Relaxed structures: amorphous Hf66Si18Sr16 oxynitride with 32% N

A learned potential made each cell by melting and quenching, and DFT then relaxed it at 0 K.

A cell of the glass, with its volume free (Hf26N20O42Si7Sr6), relaxed in r2SCAN+rVV10:
101
Lattice="10.9924 0 0 0 10.9924 0 0 0 10.9924" pbc="T T T"
Hf 2.666 0.66 0.049
N 5.778 4.188 0.107
Sr 4.64 8.833 0.131
O 0.599 6.845 0.336
O 4.788 0.366 0.409
N 7.167 1.856 0.394
Si 8.065 7.398 0.365
Hf 9.037 0.822 0.466
Hf 0.464 3.051 0.496
Hf 0.427 9.077 0.466
Hf 7.816 3.799 0.736
O 9.247 8.428 0.686
O 2.933 5.493 0.824
O 8.585 5.926 0.908
O 2.296 9.678 0.914
O 6.706 7.62 1.221
N 10.487 10.626 1.305
N 1.781 1.774 1.58
Hf 4.319 4.299 1.693
O 7.832 10.643 1.697
O 9.903 2.082 1.783
N 0.173 4.454 1.867
Hf 6.096 0.816 2.012
O 4.897 2.398 2.189
Hf 10.53 6.396 2.184
O 0.102 8.403 2.395
O 5.12 5.753 2.737
Hf 9.173 9.369 2.697
Hf 0.359 0.918 2.782
N 7.649 4.215 2.808
Hf 7.045 6.234 2.846
O 8.811 7.315 3.133
Sr 2.356 8.283 3.109
O 5.047 10.458 3.184
O 3.221 4.038 3.468
Hf 1.294 4.261 3.635
N 0.875 6.275 3.702
O 6.962 1.632 3.863
O 1.548 10.635 3.976
O 9.962 10.856 4.015
Sr 3.37 1.484 4.071
Si 7.653 3.165 4.146
O 0.721 2.342 4.297
N 7.728 9.592 4.298
O 6.577 7.169 4.6
O 9.094 2.493 4.706
O 4.19 7.916 4.712
Hf 5.731 9.449 4.728
O 10.202 8.328 5.049
Hf 8.347 0.445 5.144
Sr 4.669 5.196 5.294
Hf 8.334 7.752 5.456
Hf 0.349 9.906 5.475
N 6.945 3.826 5.566
N 9.14 5.877 5.577
Hf 0.255 6.475 5.663
N 1.677 8.224 5.809
N 1.007 4.552 5.854
Si 3.309 8.514 5.938
O 3.88 10.086 5.929
O 4.195 2.748 6.014
Hf 10.66 3.079 6.032
N 6.365 10.844 6.294
Si 8.1 4.822 6.45
Hf 5.888 2.089 6.748
N 9.618 10.52 6.722
O 7.96 1.505 7.11
O 7.587 8.339 7.343
O 1.326 10.331 7.256
O 0.429 1.964 7.447
N 9.251 3.922 7.392
O 7.122 5.697 7.444
N 3.774 8.08 7.497
O 0.219 7.082 7.696
Hf 7.826 10.503 7.836
Sr 2.612 3.189 8.041
O 4.178 5.232 8.036
Hf 4.545 10.259 7.971
Hf 1.583 8.399 8.164
O 4.677 1.21 8.308
Hf 10.986 0.25 8.431
N 6.341 3.023 8.543
Si 3.96 6.776 8.589
Hf 8.424 2.718 8.752
Si 6.73 8.051 8.78
Hf 6.173 5.026 9.145
N 6.257 9.667 9.072
Sr 9.992 5.756 9.173
O 9.01 0.531 9.325
N 5.47 7.053 9.337
O 0.255 9.366 9.438
O 3.174 10.132 9.392
N 2.561 6.984 9.55
O 7.973 7.432 9.724
O 8.032 4.553 9.788
O 0.973 1.151 9.986
O 1.135 4.559 10.065
Hf 5.38 2.158 10.249
O 3.423 2.492 10.381
O 9.628 2.825 10.48
Si 1.858 5.922 10.687

A cell of the glass, with its volume free (Hf26N20O42Si7Sr6), relaxed in r2SCAN+rVV10:
101
Lattice="11.0753 0 0 0 11.0753 0 0 0 11.0753" pbc="T T T"
N 9.762 1.58 0.1
N 2.897 7.992 0.233
O 5.517 1.763 0.36
Si 1.448 8.856 0.383
N 10.101 4.433 0.569
O 5.146 9.932 0.623
Hf 8.205 5.683 1.034
Hf 3.67 6.37 1.016
O 6.991 7.261 0.976
N 7.643 10.742 1.057
Si 10.146 2.823 1.152
O 2.013 5.323 1.193
N 1.814 10.228 1.253
Hf 0.075 6.117 1.383
Hf 2.192 1.132 1.5
O 3.223 2.974 1.549
Hf 5.247 3.433 1.5
O 0.43 8.145 1.514
O 0.654 2.56 1.838
O 6.848 4.59 1.985
Hf 3.784 9.345 2.123
O 3.864 0.422 2.22
Hf 5.942 0.352 2.174
O 4.431 7.43 2.448
O 10.167 10.872 2.415
Si 8.566 10.517 2.454
O 9.363 2.898 2.708
N 9.431 6.365 2.748
O 8.394 8.923 2.826
O 5.92 2.223 2.955
Hf 1.979 3.89 2.962
Hf 0.691 9.672 3.043
O 4.337 4.554 3.146
O 0.764 5.449 3.259
O 2.423 8.93 3.55
N 5.487 10.011 3.612
O 1.15 0.547 3.733
N 8.088 0.547 3.711
Sr 6.173 6.496 3.691
Si 9.156 7.787 3.737
Hf 10.282 1.369 3.862
Hf 10.042 4.758 4.153
Hf 7.275 2.729 4.418
O 0.282 3.119 4.406
N 10.507 8.662 4.378
N 2.781 3.307 4.807
Si 4.261 4.145 4.812
N 8.157 4.455 4.907
O 8.139 7.316 4.945
Hf 6.719 10.785 5.23
O 5.495 3.207 5.442
N 4.278 5.652 5.532
Sr 3.532 9.308 5.472
Hf 1.541 1.884 5.8
N 10.444 5.786 5.867
N 10.478 1.135 5.953
Hf 0.114 7.678 6.035
N 7.569 1.659 6.123
O 1.998 7.553 6.36
Hf 8.384 5.859 6.499
O 2.533 0.293 6.616
N 7.628 9.643 6.645
N 5.241 11.037 6.591
Sr 1.822 5.089 6.69
Hf 9.531 10.388 6.74
O 4.906 8.008 6.847
Si 4.833 6.373 6.901
O 6.422 6.057 7.278
Hf 6.026 2.307 7.534
Hf 9.153 2.317 7.482
O 1.744 2.787 7.486
N 10.64 8.942 7.507
Si 3.887 0.262 7.567
O 8.58 4.232 7.703
Hf 5.992 9.395 7.949
O 4.005 5.992 8.3
O 8.918 6.683 8.342
O 9.529 0.398 8.435
N 4.348 1.601 8.503
O 5.609 3.932 8.561
Sr 2.544 7.971 8.714
N 3.905 10.051 8.694
O 7.567 1.936 8.842
O 10.52 3.118 8.807
O 0.349 6.136 8.979
Sr 0.683 0.991 9.225
Hf 10.057 8.032 9.321
Hf 9.821 4.928 9.39
Hf 6.1 5.681 9.353
O 6.145 7.856 9.446
Sr 3.293 3.553 9.497
O 6.453 10.617 9.586
O 0.678 9.049 10.056
O 8.708 9.373 10.06
Hf 4.514 0.319 10.203
Hf 8.369 0.538 10.196
O 7.766 5.06 10.213
O 2.658 1.215 10.639
O 4.849 5.073 11.021
O 9.764 6.807 10.986
Hf 6.927 8.969 11.049

A cell of the glass, with its volume free (Hf26N20O43Si7Sr7), relaxed in r2SCAN+rVV10:
103
Lattice="11.049 0 0 0 11.049 0 0 0 11.049" pbc="T T T"
O 2.449 4.422 0.044
O 2.78 6.944 0.016
Hf 9.541 7.503 0.23
O 6.005 8.748 0.197
N 3.157 9.877 0.409
O 10.953 5.965 0.478
N 6.56 0.252 0.573
Hf 5.166 2.096 0.661
O 5.242 6.221 0.668
Si 8.066 1.024 0.867
Hf 1.802 8.427 0.896
Si 8.384 3.974 1.2
Hf 0.486 4.133 1.157
O 7.388 2.579 1.338
Hf 3.574 5.476 1.336
Hf 2.005 0.432 1.602
O 4.444 3.685 1.552
O 8.312 8.258 1.582
Hf 5.145 10.165 1.595
O 1.222 2.279 1.81
N 7.639 5.354 1.774
Hf 6.633 7.168 1.764
N 4.079 0.86 1.887
O 8.926 0.605 2.168
O 0.876 9.759 2.244
N 9.726 3.809 2.252
O 1.687 4.895 2.618
O 4.951 8.27 2.591
N 2.309 7.55 2.79
O 10.152 6.894 3.087
O 4.447 5.894 3.443
O 6.143 10.423 3.429
Hf 8.833 5.458 3.495
Si 3.862 7.461 3.49
Sr 3.068 2.622 3.562
O 1.954 0.421 3.654
Sr 10.685 1.874 3.706
Sr 9.181 9.098 3.736
Sr 7.283 1.726 3.802
O 7.314 7.136 3.812
Hf 0.836 6.276 3.904
O 5.325 2.869 4.06
Hf 1.842 9.475 4.139
Hf 5.428 4.579 4.849
N 7.433 4.822 5.047
N 10.459 4.824 5.048
N 3.497 8.172 4.973
O 0.48 8.281 5.003
Si 6.192 10.221 5.032
O 7.705 10.734 5.369
O 10.637 0.082 5.496
N 2.099 5.78 5.471
O 8.899 2.207 5.647
O 1.403 2.511 5.654
O 5.901 8.767 5.695
O 5.038 0.033 5.801
Hf 6.977 7.011 5.83
O 8.597 7.972 6.105
N 2.185 10.245 6.102
Si 3.206 6.863 6.157
Hf 8.891 4.112 6.385
Hf 1.043 4.333 6.394
N 4.754 6.134 6.433
O 4.859 3.609 6.572
Hf 9.092 0.4 6.714
Hf 3.943 9.451 6.685
Hf 1.137 0.836 6.765
Hf 0.753 8.668 7.05
O 7.934 5.823 7.436
N 2.675 7.807 7.502
Si 4.418 4.835 7.63
Sr 4.983 1.539 7.677
O 9.867 9.686 7.673
O 10.609 4.181 7.791
O 10.76 7.212 7.887
N 2.708 4.468 8.006
N 10.524 1.153 8.11
O 2.419 1.49 8.22
N 8.111 3.081 8.216
Hf 8.786 7.827 8.226
O 7.302 0.42 8.278
O 6.797 8.525 8.38
O 1.215 10.091 8.529
O 4.274 10.219 8.563
N 5.378 5.045 8.982
Si 7.556 1.772 9.208
Hf 9.992 2.804 9.2
Hf 7.375 4.947 9.223
Sr 1.179 6.19 9.428
Hf 2.441 3.158 9.554
Sr 4.709 7.425 9.626
Hf 10.496 10.516 9.626
Hf 2.724 10.909 9.683
O 6.178 2.314 9.835
N 8.389 6.589 9.93
Hf 7.039 9.836 9.884
N 8.907 9.235 10.03
O 0.541 3.282 10.245
N 8.816 1.208 10.344
O 3.645 1.694 10.35
O 8.748 3.95 10.65
O 0.249 8.57 10.667
O 0.956 0.359 10.764

A cell of the glass, with its volume free (Hf26N20O42Si7Sr6), relaxed in r2SCAN+rVV10:
101
Lattice="11.1479 0 0 0 11.1479 0 0 0 11.1479" pbc="T T T"
N 7.764 6.379 0.237
O 4.516 10.486 0.3
O 2.774 8.129 0.452
Si 8.447 4.889 0.611
Sr 1.048 4.026 0.689
N 8.257 9.245 0.747
N 5.463 7.582 0.816
N 0.268 9.091 0.76
Hf 3.696 6.315 0.929
N 10.073 0.329 0.965
Hf 5.22 1.147 1.106
O 9.884 4.975 1.35
N 7.197 1.16 1.382
O 0.712 6.416 1.563
O 7.407 4.2 1.758
O 4.791 2.855 1.909
O 2.985 4.646 1.861
Hf 4.293 9.252 1.908
Hf 7.277 7.918 2.046
O 9.439 7.408 2.104
O 1.794 1.703 2.214
Hf 1.528 8.299 2.186
Si 10.425 6.18 2.345
Hf 9.876 9.456 2.282
Hf 11.063 1.157 2.51
O 3.443 7.387 2.738
O 4.749 0.162 2.848
Hf 8.057 2.302 2.891
O 9.991 2.761 2.862
Si 3.99 3.898 2.861
N 2.497 9.989 3.02
O 5.752 8.801 3.13
Si 6.794 4.902 3.201
O 7.465 6.34 3.376
N 5.11 5.074 3.462
O 8.273 9.192 3.488
Hf 3.05 0.923 3.601
N 0.246 8.273 3.769
O 10.481 5.631 3.868
N 10.79 10.879 3.925
N 3.504 2.973 4.217
O 8.58 0.983 4.335
N 7.269 3.671 4.268
O 2.27 5.635 4.364
Sr 6.528 10.629 4.472
Hf 3.964 6.732 4.845
Hf 1.394 9.706 4.808
Hf 0.655 6.624 5.16
Si 9.842 0.306 5.274
O 2.277 0.428 5.345
Hf 5.362 3.68 5.311
Sr 8.384 7.625 5.275
O 5.597 1.613 5.526
Sr 9.668 3.555 5.507
Hf 2.369 3.991 5.738
N 2.501 8.069 5.698
O 5.758 7.333 5.916
O 10.779 1.384 6.087
N 4.045 5.052 6.19
O 9.335 10.259 6.333
N 0.626 4.833 6.367
N 10.371 7.159 6.635
O 8.027 1.403 6.79
O 6.448 10.024 6.769
Si 6.479 1.821 6.878
O 0.787 9.924 6.854
O 2.424 2.607 7.206
O 6.267 3.426 7.165
Hf 1.603 0.845 7.396
Hf 6.098 8.288 7.618
O 9.419 4.08 7.822
Hf 2.455 8.785 7.762
Hf 10.439 8.803 7.822
O 8.252 8.47 7.872
Hf 10.972 5.636 8.009
Hf 7.944 10.843 8.023
O 5.984 1.031 8.187
N 3.059 10.831 8.281
N 1.472 7.011 8.438
O 4.262 8.178 8.383
Sr 3.543 5.617 8.6
O 0.281 1.226 9.121
Hf 9.921 2.833 9.207
O 6.589 7.122 9.308
O 1 9.275 9.325
N 9.526 10.059 9.45
Hf 4.793 11 9.407
O 8.419 1.356 9.49
Sr 6.442 3.204 9.615
O 0.135 4.225 9.641
O 10.172 7.296 9.585
N 6.773 10.057 9.618
Hf 8.339 8.241 10.042
O 4.808 1.642 10.364
Hf 1.024 7.475 10.446
Hf 0.018 10.666 10.44
O 8.63 3.768 10.61
O 5.118 5.32 10.637
O 2.32 5.814 10.698
Si 6.167 6.573 10.801
Hf 8.129 11.141 11.086

A cell of the glass, with its volume free (Hf26N20O42Si7Sr6), relaxed in r2SCAN+rVV10:
101
Lattice="11.061 0 0 0 11.061 0 0 0 11.061" pbc="T T T"
N 9.986 10.106 0.152
O 6.432 3.124 0.292
O 9.03 7.241 0.641
Hf 0.263 0.524 0.69
O 4.446 8.515 0.757
Hf 10.841 5.889 0.93
N 0.723 7.629 1.03
N 1.517 4.908 1.098
Hf 2.825 6.592 1.137
O 7.046 9.097 1.065
O 7.62 0.946 1.231
N 3.807 2.612 1.205
Hf 5.558 1.493 1.353
Hf 3.008 9.851 1.64
Hf 8.634 10.244 1.631
O 8.966 3.277 1.65
O 4.065 5.181 1.816
Si 5.605 9.159 1.884
O 1.203 2.019 1.997
O 7.209 5.384 2.087
O 9.981 0.73 2.277
Hf 2.415 3.666 2.302
O 1.214 10.441 2.323
N 4.806 10.629 2.256
Hf 7.963 7.329 2.381
Si 8.504 4.552 2.54
O 9.645 5.701 2.671
N 2.691 8.061 2.744
Hf 0.408 8.555 3.006
N 6.079 8.105 3.073
N 9.338 8.837 3.08
O 6.225 2.115 3.198
Hf 8.308 1.803 3.253
O 7.763 10.954 3.659
Hf 0.619 1.11 3.794
Sr 5.463 4.452 3.795
O 8.177 3.853 3.979
O 2.734 4.901 4.127
O 0.672 7.221 4.455
O 7.438 6.684 4.585
Hf 2.662 7.008 4.581
Si 6.05 7.637 4.661
N 0.321 9.977 4.681
O 2.394 0.477 4.753
N 9.797 1.387 4.762
N 1.108 2.912 4.772
Hf 9.329 10.314 4.789
Sr 4.916 0.536 4.982
O 4.694 6.814 5.031
O 3.938 2.836 5.177
O 3.113 9.104 5.194
Si 2.522 3.67 5.273
Si 1.857 10.164 5.423
Hf 8.241 5.074 5.792
O 6.074 8.765 5.876
O 10.208 5.035 5.984
Hf 10.571 2.998 6.214
N 6.073 4.483 6.281
O 8.548 3.149 6.544
O 8.788 9.459 6.486
O 2.422 7.153 6.688
O 2.677 4.26 6.772
Sr 10.995 7.752 6.78
Hf 4.051 8.363 7.019
O 1.5 10.04 6.993
Hf 4.534 3.396 7.304
N 5.613 1.711 7.367
N 7.797 6.235 7.421
O 10.624 1.303 7.507
Si 6.185 5.587 7.595
Hf 7.412 8.278 7.557
O 4.068 10.426 7.551
N 5.327 7.006 7.924
Hf 7.307 2.845 8.062
O 0.397 3.513 8.115
Sr 9.394 10.697 8.67
Hf 5.751 0.176 8.796
Si 0.308 2.033 8.776
N 5.93 4.372 8.802
Sr 1.873 5.394 8.761
O 9.129 8.194 8.84
Hf 2.316 10.255 8.797
O 1.827 1.309 8.881
O 3.398 8.553 9.043
N 6.411 9.261 9.011
O 0.712 9.095 9.151
N 7.572 1.166 9.282
O 3.621 3.506 9.437
O 8.583 3.658 9.468
Sr 8.293 5.904 9.812
Hf 5.133 7.792 9.891
O 10.79 6.144 10.003
N 10.599 1.76 10.278
N 4.731 0.702 10.441
O 3.585 6.226 10.38
Hf 10.475 8.267 10.388
Hf 3.157 1.843 10.489
Hf 8.469 2.258 10.782
Hf 5.062 4.536 10.767
O 6.115 6.286 10.769
O 2.135 10.886 10.995

A cell of the glass, with its volume free (Hf26N20O43Si7Sr7), relaxed in r2SCAN+rVV10:
103
Lattice="11.1309 0 0 0 11.1309 0 0 0 11.1309" pbc="T T T"
O 2.262 10.262 0.031
N 10.832 9.794 0.102
O 8.032 9.98 0.338
N 10.434 7.053 0.378
O 4.451 8.468 0.373
Hf 9.405 0.325 0.639
O 1.79 3.793 1.044
Hf 9.32 5.387 1.015
N 7.637 7.033 1.048
Si 1.084 9.955 1.192
Hf 11.127 2.921 1.399
Hf 9.246 8.43 1.429
N 7.669 4.119 1.539
N 6.597 1.725 1.626
Hf 6.341 5.696 1.737
Hf 3.134 7.603 1.682
O 1.849 6.029 2.021
N 9.412 1.793 2.134
O 3.787 2.609 2.114
O 1.461 8.706 2.135
Sr 5.746 10.136 2.087
O 0.949 0.103 2.217
O 4.343 5.984 2.151
Si 7.929 2.598 2.361
O 10.503 4.647 2.374
O 9.548 10.26 2.477
Hf 3.055 4.432 2.684
Hf 5.399 2.271 3.23
O 9.431 7.379 3.151
O 4.1 8.613 3.233
O 0.529 2.296 3.41
Hf 10.52 0.472 3.559
O 7.109 9.118 3.749
O 6.792 5.992 3.752
O 4.998 0.522 3.937
Sr 0.396 6.495 3.939
O 7.457 2.754 3.954
O 4.753 4.077 3.997
O 1.905 4.275 4.276
Hf 7.952 7.602 4.516
Sr 2.615 0.36 4.622
Si 0.682 3.265 4.762
Si 3.841 8.299 4.816
O 9.34 1.288 5.038
O 2.288 8.681 5.077
O 4.17 6.755 5.236
O 0.178 10.539 5.194
Hf 5.669 5.392 5.296
Sr 6.979 10.959 5.314
N 10.582 4.265 5.353
O 9.225 8.412 5.848
O 4.817 9.236 5.76
N 1.003 2.036 5.916
Hf 8.765 3.251 5.893
O 6.781 3.893 6.265
N 6.867 6.78 6.333
O 0.518 7.226 6.509
Hf 1.015 9.177 6.618
Hf 10.462 0.749 6.709
O 2.455 10.623 6.945
O 5.921 0.846 7.137
N 3.796 2.247 7.053
O 2.178 4.82 7.221
O 9.253 4.851 7.311
Hf 0.103 5.398 7.258
Hf 5.641 8.318 7.353
Si 8.956 8.871 7.412
N 9.012 2.033 7.539
N 7.325 9.377 7.479
Hf 1.892 2.617 7.611
Hf 5.619 2.847 7.717
N 10.247 10.005 7.8
Hf 4.049 0.303 7.936
Hf 7.876 6.019 7.992
N 4.674 4.7 8.276
O 0.323 1.312 8.354
O 0.328 3.75 8.435
Si 3.149 5.427 8.413
O 3.372 7.061 8.437
N 9.071 7.597 8.614
N 4.734 9.611 8.802
Sr 7.41 0.238 8.857
O 1.365 9.099 8.859
O 6.098 6.754 9.031
O 2.592 1.05 9.224
O 0.461 6.29 9.152
N 7.246 4.372 9.268
Hf 10.1 2.665 9.409
Si 5.758 5.183 9.494
N 5.574 1.923 9.619
Hf 10.781 8.016 9.691
Hf 0.873 11.079 9.724
O 2.56 4.812 9.837
Hf 3.211 8.614 9.782
Sr 6.627 8.5 10.408
O 8.45 1.715 10.465
Sr 3.46 2.628 10.83
Hf 6.839 2.9 10.83
N 11.053 1.426 10.897
N 10.367 4.151 10.921
O 2.16 7.323 10.974
O 5.388 4.812 11.066
Hf 1.101 5.557 11.082
